Relaxed structures: Mg2VBr6

In Mg2VBr6, one Mg atom in 6 was replaced by Mn, Zn or Cd. All runs used one cell of 27 atoms, in which the atoms and the lattice relaxed.

Cd substituting for Mg in Mg2VBr6 (P-31m), 1 in 6, spin-polarized, relaxed in PBEsol (VASP):
{"group": "R32", "cell": {"a": 11.395, "c": 17.837}, "sites": [["Br", "18f", 0.1045, 0.551, 0.5796], ["Br", "18f", 0.1102, 0.2217, 0.5817], ["Br", "18f", 0.1105, 0.8884, 0.2482], ["Cd", "3a", 0, 0, 0], ["Mg", "6c", 0, 0, 0.3332], ["Mg", "9d", 0, 0.3354, 0], ["V", "9e", 0, 0.6675, 0.5]]}
